Relaxed structures from a DFT study of interstitial H in amorphous Ga-Zn oxide (Ga:Zn = 2:1)

They can include metastable forms and reference structures, such as a clean host or a free molecule. Learned potentials proposed many of the starting structures, and made any amorphous part.

A periodic cell (Ga48HO96Zn24, charge -1), relaxed in r2SCAN:
169
Lattice="12.9388 0 0 0 12.9388 0 0 0 12.9388" pbc="T T T"
O 7.445 1.273 0.125
Zn 0.521 2.987 0.14
O 1.335 8.838 0.144
Ga 5.439 4.488 0.237
O 3.819 5.403 0.199
O 4.369 8.306 0.265
Zn 3.753 12.698 0.523
Ga 9.191 0.898 0.614
O 8.9 4.867 0.573
Zn 10.451 3.669 0.806
O 6.976 9.412 0.888
Ga 5.189 9.842 0.861
O 6.177 5.926 1.104
O 11.758 10.109 1.076
O 5.235 3.013 1.287
Ga 9.963 6.222 1.314
Ga 1.054 7.444 1.31
Ga 4.473 6.862 1.419
O 1.885 12.411 1.422
Ga 6.25 1.496 1.488
O 10.386 1.962 1.635
Ga 10.574 11.57 1.599
O 5.017 0.204 1.83
O 9.719 7.922 1.799
O 0.461 2.556 1.993
O 8.951 12.615 2.087
O 2.683 7.19 2.202
O 12.138 12.504 2.206
Zn 8.255 9.095 2.281
Ga 11.998 1.398 2.358
O 10.773 4.966 2.416
O 12.524 7.492 2.382
Ga 11.254 8.852 2.406
O 4.811 10.009 2.622
O 9.819 10.288 2.756
O 2.847 4.203 2.949
Ga 0.861 11.809 2.874
Zn 6.688 5.581 2.962
H 0.853 5.715 2.952
O 7.18 1.509 3.153
Zn 4.488 3.32 3.161
O 5.122 6.838 3.214
O 1.238 9.96 3.187
Zn 3.124 9.988 3.428
Ga 1.343 3.256 3.464
Ga 2.362 5.904 3.527
Ga 7.868 12.742 3.547
O 8.364 6.157 3.689
Zn 4.698 12.863 3.737
Ga 9.689 4.912 3.925
O 6.042 4.104 4.015
O 7.456 9.052 4.04
Ga 5.924 10.02 4.128
O 11.911 1.645 4.191
Zn 12.562 6.13 4.191
O 6.419 11.805 4.193
O 11.576 9.197 4.271
O 3.277 11.722 4.314
Zn 10.067 1.75 4.434
O 4.78 1.754 4.522
O 1.869 1.945 4.587
O 9.113 3.33 4.636
O 0.637 12.313 4.644
Ga 6.567 2.494 4.655
Ga 0.412 9.139 4.696
Zn 9.99 10.175 4.655
O 0.659 4.378 4.787
O 9.021 0.235 4.941
Ga 4.772 7.186 4.951
Zn 7.815 7.452 5.044
O 10.873 5.761 5.095
O 3.155 6.28 5.191
O 4.614 9.064 5.165
Ga 0.417 1.075 5.321
O 0.747 7.406 5.263
Ga 2.183 11.657 5.801
Zn 3.457 1.716 5.953
O 6.2 6.812 6.04
O 1.091 10.151 6.067
O 9.08 10.702 6.16
O 7.176 2.237 6.369
Ga 0.984 3.711 6.478
Ga 9.914 6.221 6.549
O 9.211 7.925 6.475
Zn 8.832 3.285 6.625
Ga 1.92 6.615 6.609
Ga 9 12.482 6.635
O 1.997 0.414 6.677
O 8.382 5.163 6.718
O 12.787 2.238 6.786
O 2.75 3.257 6.973
Zn 4.122 9.27 7.107
O 3.515 11.069 7.106
O 0.611 5.358 7.298
Ga 6.745 5.709 7.415
Ga 9.167 9.45 7.508
O 10.564 12.848 7.484
O 4.762 0.937 7.587
O 2.438 8.128 7.624
O 7.509 12.645 7.734
Ga 6.543 1.338 7.844
Zn 0.926 9.31 7.751
Ga 11.439 1.556 8.038
O 9.907 2.622 8.014
O 5.67 4.396 8.14
O 3.126 5.759 8.078
O 10.64 5.729 8.161
Ga 3.796 4.079 8.254
Ga 4.112 12.309 8.297
Ga 1.507 0.759 8.441
O 12.751 0.196 8.488
O 12.701 7.835 8.465
O 4.881 8.183 8.528
O 7.686 9.784 8.526
O 10.625 10.063 8.462
Ga 12.422 6.057 8.579
Ga 11.604 11.703 8.713
O 7.542 6.651 8.847
Ga 3.392 7.281 9.077
O 0.13 10.426 9.12
Ga 7.224 11.449 9.158
Zn 6.626 8.299 9.26
Ga 9.266 6.232 9.382
O 5.366 11.514 9.441
O 2.655 12.606 9.41
O 7.014 1.983 9.526
O 1.541 2.271 9.481
Ga 11.705 8.955 9.513
O 11.595 2.179 9.911
O 10.196 7.715 9.922
Zn 9.76 3.04 9.957
O 4.061 3.279 9.975
Zn 6.042 3.589 9.958
O 12.721 5.302 10.228
Zn 1.705 11.042 10.15
Zn 0.122 3.369 10.275
O 10.972 12.215 10.372
O 9.096 4.78 10.493
O 3.142 9.74 10.477
O 7.913 12.089 10.692
O 2.835 6.846 10.786
Ga 2.776 2.282 10.864
O 6.216 9.237 10.949
Ga 4.797 10.441 10.864
Zn 7.763 1.04 11.061
Ga 11.249 0.841 11.312
O 11.837 9.038 11.353
Zn 9.57 11.346 11.38
O 9.605 1.748 11.628
O 6.47 4.416 11.648
O 1.805 3.691 11.739
Ga 10.169 8.098 11.748
O 0.765 11.398 11.838
O 8.269 7.172 11.872
Zn 2.869 8.493 11.946
Ga 8.05 5.33 11.967
Ga 2.437 5.452 11.958
Ga 12.296 5.647 12.014
O 9.171 9.611 12.046
O 2.732 0.922 12.141
Ga 7.497 8.835 12.181
O 12.738 1.198 12.416
O 11.882 3.94 12.488
Ga 12.886 9.929 12.578
O 4.644 11.134 12.593
Ga 1.149 0.004 12.731
O 10.972 6.703 12.681
O 0.94 6.085 12.898
O 10.299 12.455 12.893

A periodic cell (Ga48HO96Zn24, charge -1), relaxed in HSE06:
169
Lattice="12.9388 0 0 0 12.9388 0 0 0 12.9388" pbc="T T T"
O 7.458 1.265 0.141
Zn 0.512 2.981 0.142
O 1.327 8.818 0.132
Ga 5.446 4.491 0.234
O 3.827 5.397 0.184
O 4.379 8.306 0.269
Zn 3.756 12.699 0.518
Ga 9.196 0.884 0.63
O 8.905 4.877 0.55
Zn 10.446 3.673 0.809
O 6.987 9.404 0.878
Ga 5.206 9.835 0.86
O 6.166 5.92 1.117
O 11.766 10.106 1.078
O 5.248 3.014 1.279
Ga 9.968 6.224 1.294
Ga 1.053 7.428 1.3
Ga 4.476 6.856 1.41
O 1.88 12.416 1.416
Ga 6.257 1.498 1.493
O 10.397 1.957 1.62
Ga 10.579 11.564 1.605
O 5.013 0.223 1.825
O 9.731 7.913 1.807
O 0.455 2.555 2.001
O 8.967 12.626 2.119
O 2.685 7.172 2.174
O 12.138 12.504 2.206
Zn 8.264 9.088 2.28
Ga 11.997 1.395 2.362
O 10.748 4.969 2.406
O 12.535 7.49 2.377
Ga 11.265 8.845 2.4
O 4.823 10.005 2.617
O 9.825 10.285 2.752
Ga 0.857 11.813 2.866
O 2.838 4.199 2.961
Zn 6.672 5.572 2.979
H 0.869 5.732 2.979
Zn 4.478 3.305 3.145
O 7.165 1.506 3.169
O 5.09 6.816 3.219
O 1.246 9.973 3.188
Zn 3.132 10.016 3.414
Ga 1.325 3.271 3.47
Ga 2.392 5.911 3.516
Ga 7.869 12.751 3.563
O 8.346 6.15 3.705
Zn 4.711 12.86 3.732
Ga 9.689 4.927 3.924
O 6.024 4.086 4.014
O 7.45 9.046 4.031
Ga 5.927 10.017 4.127
O 11.905 1.621 4.19
Zn 12.575 6.143 4.238
O 6.427 11.797 4.186
O 11.594 9.207 4.257
O 3.296 11.721 4.328
Zn 10.064 1.752 4.441
O 4.762 1.746 4.527
O 1.852 1.974 4.607
O 9.146 3.346 4.649
Zn 10.014 10.182 4.649
O 0.658 12.328 4.631
Ga 6.533 2.484 4.669
Ga 0.422 9.153 4.692
O 0.627 4.373 4.792
O 9.009 0.248 4.962
Ga 4.773 7.187 4.954
O 10.859 5.791 5.09
Zn 7.809 7.458 5.052
O 3.146 6.3 5.189
O 4.636 9.059 5.172
Ga 0.415 1.077 5.319
O 0.743 7.431 5.29
Ga 2.189 11.663 5.801
Zn 3.444 1.723 5.964
O 6.194 6.801 6.04
O 1.086 10.169 6.064
O 9.107 10.706 6.159
O 7.156 2.246 6.376
Ga 0.981 3.707 6.473
Ga 9.908 6.229 6.55
O 9.207 7.93 6.483
Zn 8.818 3.294 6.623
Ga 1.92 6.62 6.615
Ga 9.003 12.478 6.644
O 1.994 0.413 6.679
O 8.382 5.173 6.736
O 12.785 2.235 6.784
O 2.746 3.27 6.978
Zn 4.117 9.272 7.108
O 3.518 11.072 7.108
O 0.614 5.357 7.298
Ga 6.744 5.716 7.423
Ga 9.172 9.457 7.507
O 10.554 12.845 7.505
O 4.765 0.926 7.596
O 2.434 8.129 7.632
Zn 0.912 9.305 7.736
O 7.51 12.645 7.734
Ga 6.54 1.334 7.848
Ga 11.435 1.553 8.033
O 9.908 2.618 8.003
O 5.663 4.413 8.149
O 3.122 5.765 8.078
O 10.641 5.744 8.154
Ga 3.793 4.09 8.254
Ga 4.11 12.305 8.302
Ga 1.5 0.747 8.441
O 12.744 0.192 8.475
O 12.7 7.832 8.473
O 4.874 8.182 8.53
O 7.687 9.795 8.514
O 10.627 10.061 8.466
Ga 12.422 6.057 8.574
Ga 11.603 11.702 8.726
O 7.543 6.66 8.846
Ga 3.39 7.28 9.077
O 0.128 10.423 9.117
Zn 6.621 8.311 9.25
Ga 7.218 11.451 9.153
Ga 9.266 6.237 9.373
O 5.365 11.513 9.445
O 2.648 12.596 9.402
O 6.999 1.975 9.532
O 1.541 2.255 9.481
Ga 11.709 8.956 9.512
O 11.597 2.178 9.901
Zn 9.76 3.036 9.945
O 10.201 7.711 9.917
O 4.048 3.28 9.969
Zn 6.027 3.583 9.96
O 12.712 5.296 10.219
Zn 1.706 11.033 10.156
Zn 0.128 3.366 10.263
O 10.985 12.212 10.386
O 9.09 4.782 10.473
O 3.155 9.749 10.496
O 7.913 12.085 10.681
O 2.84 6.838 10.783
Ga 2.77 2.282 10.86
O 6.224 9.241 10.95
Ga 4.807 10.444 10.873
Zn 7.762 1.03 11.067
Ga 11.251 0.85 11.3
O 11.837 9.039 11.348
Zn 9.563 11.351 11.386
O 9.606 1.735 11.615
O 6.473 4.42 11.648
O 1.804 3.687 11.736
Ga 10.174 8.095 11.735
O 0.772 11.386 11.849
Ga 8.055 5.33 11.948
O 8.271 7.168 11.865
Zn 2.876 8.486 11.948
Ga 2.439 5.446 11.955
Ga 12.298 5.64 12.006
O 9.174 9.601 12.031
O 2.729 0.918 12.13
Ga 7.505 8.83 12.174
O 12.741 1.189 12.404
O 11.883 3.942 12.493
Ga 12.886 9.919 12.579
O 4.663 11.131 12.6
Ga 1.15 -0.001 12.723
O 10.977 6.702 12.667
O 0.939 6.075 12.886
O 10.281 12.44 12.908

A periodic cell (Ga48HO96Zn24, charge -1), relaxed in r2SCAN:
169
Lattice="12.9388 0 0 0 12.9388 0 0 0 12.9388" pbc="T T T"
O 7.397 1.227 0.095
Zn 0.501 2.962 0.091
Ga 5.38 4.312 0.141
O 3.802 5.317 0.198
O 1.388 8.781 0.206
O 9.895 12.378 0.24
O 4.386 8.225 0.29
O 8.983 4.83 0.522
Zn 3.657 12.581 0.506
Ga 5.726 1.653 0.75
O 6.999 9.413 0.878
Ga 5.2 9.754 0.864
Ga 8.942 0.838 0.989
O 6.158 5.882 1.033
O 11.804 10.049 1.067
Ga 10.136 6.095 1.298
Ga 1.058 7.315 1.278
O 10.332 2.042 1.406
Ga 4.471 6.719 1.355
O 1.836 12.366 1.412
Ga 10.733 11.498 1.581
O 5.812 3.249 1.699
O 4.87 0.406 1.77
O 9.785 7.843 1.803
O 0.528 2.483 1.939
Ga 11.906 1.496 2.181
O 2.651 7.057 2.163
Zn 8.308 9.037 2.227
O 12.125 12.569 2.219
O 12.58 7.485 2.399
Ga 11.276 8.808 2.397
O 10.918 5.033 2.526
O 4.768 9.939 2.622
O 8.774 0.294 2.715
O 9.73 10.41 2.672
Zn 6.721 5.372 2.784
O 3.021 4.073 2.9
Ga 0.892 11.962 2.945
Zn 4.581 3.118 3.21
Ga 1.276 3.534 3.232
O 1.139 10.09 3.232
O 4.888 6.431 3.265
Zn 3.031 10.078 3.273
Ga 2.733 5.821 3.535
O 0.932 5.258 3.694
O 8.299 6.009 3.661
Zn 4.6 12.885 3.672
Ga 9.734 4.845 3.905
Ga 7.501 0.158 4.045
Zn 9.763 1.574 4.018
O 11.662 1.791 3.997
O 7.481 9.007 3.989
Zn 12.401 6.395 4.117
Ga 5.934 9.974 4.112
O 11.5 9.276 4.22
O 3.081 11.819 4.164
O 6.218 11.774 4.243
O 6.157 3.995 4.292
O 4.612 1.727 4.635
O 9.136 3.27 4.6
Zn 9.853 10.285 4.564
O 0.676 12.686 4.648
Ga 0.336 9.294 4.745
Ga 6.538 2.181 4.847
O 1.321 2.716 4.877
Ga 4.831 7.134 4.974
Zn 7.884 7.38 4.976
H 6.116 4.583 5.063
O 10.863 5.756 5.115
O 8.962 0.271 5.241
Ga 0.057 1.363 5.178
O 4.731 8.976 5.172
O 3.186 6.311 5.292
O 0.663 7.59 5.358
Ga 2.165 11.846 5.803
O 6.287 6.592 5.931
O 0.949 10.419 6.081
O 9.152 10.674 6.22
Zn 3.695 1.7 6.34
Zn 8.882 3.181 6.54
O 9.205 7.873 6.49
O 7.03 2.437 6.607
Ga 1.138 3.554 6.559
Ga 9.925 6.171 6.581
Ga 1.88 6.718 6.584
O 2.182 0.513 6.804
O 12.69 2.259 6.824
O 8.444 5.077 6.797
Ga 9.105 12.428 6.831
O 3.648 11.122 6.908
O 0.579 5.27 7.013
O 2.889 3.322 7.078
Zn 4.157 9.296 7.057
Ga 6.836 5.698 7.471
Ga 9.242 9.397 7.539
O 2.453 8.275 7.574
Zn 0.889 9.367 7.666
O 10.678 12.756 7.654
O 4.877 0.892 7.777
O 7.582 12.649 7.874
Ga 6.653 1.355 8.018
O 9.876 2.466 7.987
Ga 11.494 1.505 8.097
O 2.915 5.897 8.133
O 5.636 4.554 8.204
O 10.706 5.675 8.17
Ga 4.182 12.202 8.275
Ga 3.779 4.311 8.359
O 12.777 7.76 8.406
Ga 12.518 5.96 8.466
O 4.916 8.154 8.451
O 10.677 10.021 8.539
O 12.858 0.179 8.64
Ga 1.648 0.672 8.607
O 7.761 9.757 8.568
O 7.633 6.684 8.852
Ga 11.696 11.666 8.875
Ga 3.347 7.433 9.092
Zn 6.638 8.29 9.244
O 0.164 10.348 9.175
Ga 7.271 11.396 9.231
Ga 9.34 6.21 9.392
O 5.406 11.389 9.435
O 2.736 12.348 9.401
Ga 11.775 8.85 9.507
O 7.082 2.086 9.646
O 1.852 2.14 9.656
Zn 9.706 3.088 9.797
O 11.72 2.285 9.853
O 10.276 7.671 9.938
Zn 5.98 3.636 10.029
O 4.012 3.642 10.062
O 12.899 5.241 10.117
Zn 0.418 3.299 10.214
Zn 1.754 10.898 10.197
O 3.194 9.566 10.447
O 9.176 4.802 10.541
O 11.026 12.258 10.537
O 2.87 6.833 10.79
O 7.926 12.101 10.75
Ga 4.806 10.364 10.868
O 6.249 9.194 10.96
Zn 7.829 1.064 11.107
Ga 11.301 1.013 11.208
Ga 3.155 2.348 11.181
O 11.92 8.949 11.358
O 9.666 1.92 11.511
Zn 9.568 11.399 11.481
O 6.513 4.551 11.621
O 1.846 3.636 11.797
Ga 10.223 8.069 11.765
O 0.786 11.317 11.845
Ga 2.479 5.395 11.894
Ga 12.341 5.594 11.883
O 8.354 7.214 11.9
Ga 8.05 5.405 11.994
Zn 2.891 8.402 11.991
O 2.667 0.756 12.127
O 9.25 9.612 12.051
Ga 7.564 8.865 12.172
O 4.748 2.519 12.337
O 11.911 3.897 12.349
O 12.635 1.137 12.515
Ga 0.013 9.839 12.58
O 4.619 11.045 12.604
O 11.063 6.655 12.654
Ga 1.096 12.899 12.706
O 0.951 6.026 12.833
Zn 10.158 3.374 12.926

A periodic cell (Ga48HO96Zn24, charge -1), relaxed in HSE06:
169
Lattice="12.9388 0 0 0 12.9388 0 0 0 12.9388" pbc="T T T"
O 7.402 1.225 0.102
Zn 0.495 2.961 0.09
Ga 5.38 4.32 0.136
O 3.803 5.321 0.183
O 1.375 8.76 0.191
O 4.384 8.231 0.303
O 9.877 12.362 0.259
O 8.988 4.838 0.495
Zn 3.662 12.59 0.512
Ga 5.732 1.666 0.745
O 7.006 9.402 0.876
Ga 5.213 9.75 0.871
Ga 8.935 0.825 1.003
O 6.141 5.882 1.038
O 11.807 10.043 1.068
Ga 10.131 6.099 1.284
Ga 1.055 7.304 1.271
O 10.334 2.023 1.398
Ga 4.463 6.716 1.351
O 1.834 12.378 1.419
Ga 10.738 11.487 1.581
O 5.809 3.258 1.69
O 4.868 0.433 1.77
O 9.791 7.841 1.809
O 0.509 2.494 1.944
O 2.645 7.035 2.149
Ga 11.9 1.493 2.188
Zn 8.316 9.047 2.232
O 12.121 12.567 2.213
O 12.585 7.483 2.396
Ga 11.283 8.8 2.393
O 10.891 5.027 2.508
O 4.776 9.937 2.624
O 8.765 0.309 2.729
O 9.74 10.414 2.682
Zn 6.713 5.363 2.782
O 3.015 4.065 2.905
Ga 0.878 11.966 2.939
Zn 4.578 3.112 3.202
Ga 1.271 3.537 3.23
O 1.149 10.105 3.236
O 4.867 6.425 3.267
Zn 3.042 10.108 3.279
Ga 2.738 5.815 3.528
O 0.937 5.259 3.689
O 8.287 6.003 3.665
Zn 4.617 12.892 3.676
Ga 9.73 4.856 3.901
Zn 9.755 1.581 4.036
O 11.659 1.759 4.001
O 7.469 8.999 3.983
Ga 7.504 0.151 4.06
Zn 12.418 6.405 4.128
Ga 5.933 9.97 4.116
O 11.519 9.276 4.21
O 3.109 11.82 4.193
O 6.227 11.765 4.239
O 6.154 3.985 4.294
O 4.611 1.732 4.64
O 9.155 3.284 4.61
Zn 9.892 10.291 4.574
O 0.693 12.693 4.637
Ga 0.348 9.301 4.74
Ga 6.529 2.178 4.861
O 1.302 2.728 4.875
Ga 4.825 7.128 4.972
Zn 7.871 7.381 4.977
H 6.107 4.577 5.056
O 10.856 5.778 5.102
Ga 0.063 1.361 5.175
O 4.743 8.965 5.18
O 8.961 0.267 5.25
O 3.178 6.317 5.285
O 0.668 7.601 5.364
Ga 2.172 11.842 5.809
O 6.275 6.583 5.93
O 0.953 10.419 6.079
O 9.173 10.679 6.224
Zn 3.693 1.691 6.347
Zn 8.873 3.195 6.547
O 9.203 7.882 6.49
O 7.029 2.43 6.616
Ga 1.136 3.552 6.56
Ga 9.924 6.184 6.569
Ga 1.88 6.713 6.58
O 2.18 0.505 6.808
O 12.698 2.25 6.822
O 8.445 5.094 6.8
Ga 9.107 12.427 6.837
O 3.638 11.111 6.932
O 0.584 5.269 7.021
O 2.883 3.317 7.076
Zn 4.149 9.286 7.06
Ga 6.835 5.704 7.472
Ga 9.241 9.404 7.54
O 2.446 8.255 7.583
Zn 0.887 9.361 7.664
O 10.666 12.76 7.676
O 4.881 0.873 7.769
O 7.584 12.647 7.875
Ga 6.649 1.346 8.021
O 9.895 2.485 7.982
Ga 11.494 1.504 8.092
O 2.926 5.879 8.122
O 5.64 4.56 8.206
O 10.706 5.699 8.156
Ga 3.789 4.297 8.349
Ga 4.178 12.197 8.287
O 12.773 7.762 8.412
Ga 12.512 5.967 8.464
O 4.903 8.151 8.466
O 10.678 10.021 8.537
O 12.854 0.175 8.626
Ga 1.64 0.671 8.606
O 7.759 9.766 8.56
O 7.631 6.697 8.842
Ga 11.693 11.668 8.885
Ga 3.349 7.401 9.083
Zn 6.63 8.302 9.243
O 0.163 10.351 9.172
Ga 7.266 11.399 9.23
Ga 9.336 6.222 9.375
O 5.406 11.397 9.448
O 2.73 12.356 9.4
Ga 11.775 8.856 9.506
O 7.06 2.067 9.65
O 1.846 2.134 9.658
O 11.729 2.275 9.848
Zn 9.736 3.094 9.799
O 10.277 7.672 9.932
O 4.013 3.613 10.042
Zn 5.979 3.63 10.033
O 12.883 5.241 10.111
Zn 0.419 3.301 10.211
Zn 1.752 10.906 10.208
O 9.168 4.811 10.512
O 3.203 9.599 10.481
O 11.034 12.256 10.548
O 7.933 12.101 10.74
O 2.864 6.829 10.783
Ga 4.817 10.379 10.888
O 6.254 9.204 10.967
Zn 7.834 1.062 11.11
Ga 11.307 1.014 11.203
Ga 3.151 2.348 11.179
O 11.914 8.954 11.353
O 9.675 1.92 11.5
Zn 9.563 11.401 11.488
O 6.512 4.562 11.619
O 1.847 3.639 11.792
Ga 10.221 8.067 11.751
Ga 2.471 5.397 11.895
Ga 12.335 5.59 11.878
O 8.352 7.213 11.89
O 0.786 11.313 11.863
Ga 8.058 5.405 11.969
Zn 2.899 8.402 11.989
O 9.25 9.604 12.043
O 2.668 0.758 12.129
Ga 7.568 8.861 12.171
O 4.749 2.526 12.336
O 11.909 3.898 12.344
O 12.645 1.134 12.502
O 11.06 6.657 12.642
Ga 0.01 9.83 12.578
O 4.643 11.052 12.625
Ga 1.101 12.898 12.708
O 0.943 6.02 12.826
Zn 10.16 3.367 12.936

A periodic cell (Ga48O96Zn24), relaxed in r2SCAN:
168
Lattice="12.9388 0 0 0 12.9388 0 0 0 12.9388" pbc="T T T"
Zn 10.108 3.366 0.039
Zn 0.47 2.97 0.087
Ga 5.379 4.327 0.121
O 3.795 5.322 0.128
O 1.298 8.777 0.223
O 4.326 8.262 0.263
O 9.723 12.33 0.387
O 8.929 4.844 0.498
Zn 3.625 12.601 0.522
Ga 5.696 1.646 0.691
O 6.973 9.383 0.912
Ga 5.169 9.764 0.864
Ga 8.809 0.879 0.994
O 6.115 5.908 1.049
O 11.677 10.051 1.137
Ga 1.068 7.239 1.22
Ga 10.067 6.097 1.286
Ga 4.435 6.74 1.302
O 1.786 12.373 1.436
O 10.235 2.022 1.466
O 5.834 3.237 1.61
Ga 10.631 11.487 1.702
O 4.863 0.416 1.757
O 9.788 7.896 1.85
O 0.462 2.488 1.95
O 2.637 6.979 2.097
Ga 11.834 1.526 2.212
Ga 11.404 8.651 2.337
Zn 8.23 8.925 2.263
O 12.028 12.581 2.262
O 12.615 7.331 2.387
O 10.775 4.991 2.524
O 4.755 9.928 2.629
O 8.202 0.754 2.72
O 3.072 4.015 2.898
Zn 6.596 5.436 2.854
Ga 0.79 11.981 2.928
O 9.323 10.905 2.955
Zn 4.709 3.158 3.217
Ga 1.326 3.502 3.204
O 1.136 10.133 3.243
O 4.823 6.544 3.258
Zn 3.036 10.218 3.291
Ga 2.795 5.787 3.506
O 8.252 6.127 3.624
O 0.98 5.221 3.693
Ga 8.098 12.185 3.742
Zn 4.847 12.909 3.672
Ga 9.573 4.875 3.894
Zn 9.562 1.656 3.969
O 11.503 1.788 4.033
O 7.528 9.03 4.05
O 11.48 9.31 4.079
Ga 5.894 9.914 4.128
Zn 12.417 6.272 4.161
O 6.398 11.68 4.152
O 3.27 11.891 4.24
O 5.978 4.252 4.28
O 5.093 1.717 4.649
O 8.77 3.296 4.586
O 0.705 12.718 4.62
Ga 0.331 9.304 4.738
Zn 9.77 9.893 4.67
O 1.286 2.676 4.836
Ga 6.719 2.817 4.995
Ga 4.811 7.108 5.013
Zn 7.829 7.371 5.043
O 8.967 0.163 5.102
Ga 12.923 1.367 5.14
O 10.82 5.644 5.094
O 4.699 8.973 5.189
O 3.153 6.312 5.28
O 0.572 7.586 5.353
Ga 2.226 11.862 5.792
O 6.263 6.822 6.075
O 0.97 10.429 6.059
O 9.12 10.652 6.239
Zn 3.862 1.673 6.251
O 9.314 7.953 6.41
Ga 1.189 3.52 6.52
O 7.289 2.298 6.605
Ga 9.944 6.219 6.551
Ga 1.847 6.701 6.557
Zn 8.997 3.282 6.651
O 8.429 5.142 6.698
O 2.289 0.533 6.77
O 12.727 2.238 6.815
Ga 9.123 12.426 6.766
O 2.964 3.29 6.963
O 0.577 5.238 6.995
O 3.633 11.088 6.96
Zn 4.16 9.27 7.085
Ga 6.808 5.7 7.436
O 2.429 8.237 7.554
Ga 9.233 9.409 7.592
O 10.666 12.788 7.647
Zn 0.92 9.399 7.677
O 4.931 0.876 7.753
O 7.626 12.61 7.859
Ga 6.699 1.301 8.01
O 9.997 2.555 8.022
Ga 11.548 1.503 8.106
O 5.672 4.468 8.119
O 10.693 5.702 8.138
O 2.919 5.846 8.098
Ga 3.808 4.268 8.288
Ga 4.192 12.205 8.285
O 12.777 7.76 8.413
Ga 1.676 0.686 8.545
Ga 12.514 5.958 8.451
O 4.871 8.154 8.516
O 12.884 0.162 8.613
O 7.747 9.711 8.604
O 10.677 10.042 8.558
O 7.634 6.675 8.819
Ga 11.683 11.681 8.888
Ga 3.311 7.371 9.069
O 0.164 10.358 9.183
Ga 7.282 11.373 9.23
Zn 6.604 8.255 9.275
Ga 9.338 6.226 9.375
O 5.419 11.405 9.449
O 2.743 12.388 9.404
Ga 11.788 8.863 9.514
O 7.109 2.094 9.605
O 1.876 2.161 9.586
O 11.77 2.267 9.88
Zn 9.798 3.121 9.853
O 10.266 7.691 9.926
Zn 5.962 3.598 10.022
O 4.001 3.658 10.019
O 12.831 5.221 10.107
Zn 0.457 3.312 10.173
Zn 1.731 10.965 10.226
O 9.198 4.83 10.537
O 3.158 9.647 10.495
O 11.028 12.265 10.572
O 7.955 12.096 10.73
O 2.788 6.859 10.767
Ga 4.793 10.393 10.886
Zn 7.843 1.061 11.048
O 6.228 9.207 10.978
Ga 3.148 2.343 11.149
Ga 11.31 1.025 11.226
O 11.87 8.987 11.374
O 9.677 1.924 11.527
Zn 9.563 11.42 11.535
O 6.484 4.588 11.58
Ga 10.187 8.083 11.75
O 1.814 3.617 11.765
Ga 2.462 5.379 11.839
Ga 12.28 5.581 11.877
O 8.336 7.232 11.902
O 0.722 11.334 11.881
Ga 8.029 5.418 11.954
Zn 2.818 8.438 11.973
O 2.623 0.762 12.131
O 9.23 9.626 12.092
Ga 7.541 8.885 12.183
O 4.726 2.512 12.268
O 11.852 3.908 12.41
O 12.582 1.138 12.582
Ga 12.881 9.865 12.611
O 4.631 11.083 12.626
O 11.038 6.689 12.683
Ga 1.062 12.917 12.729
O 0.923 5.994 12.774
O 7.345 1.233 12.922
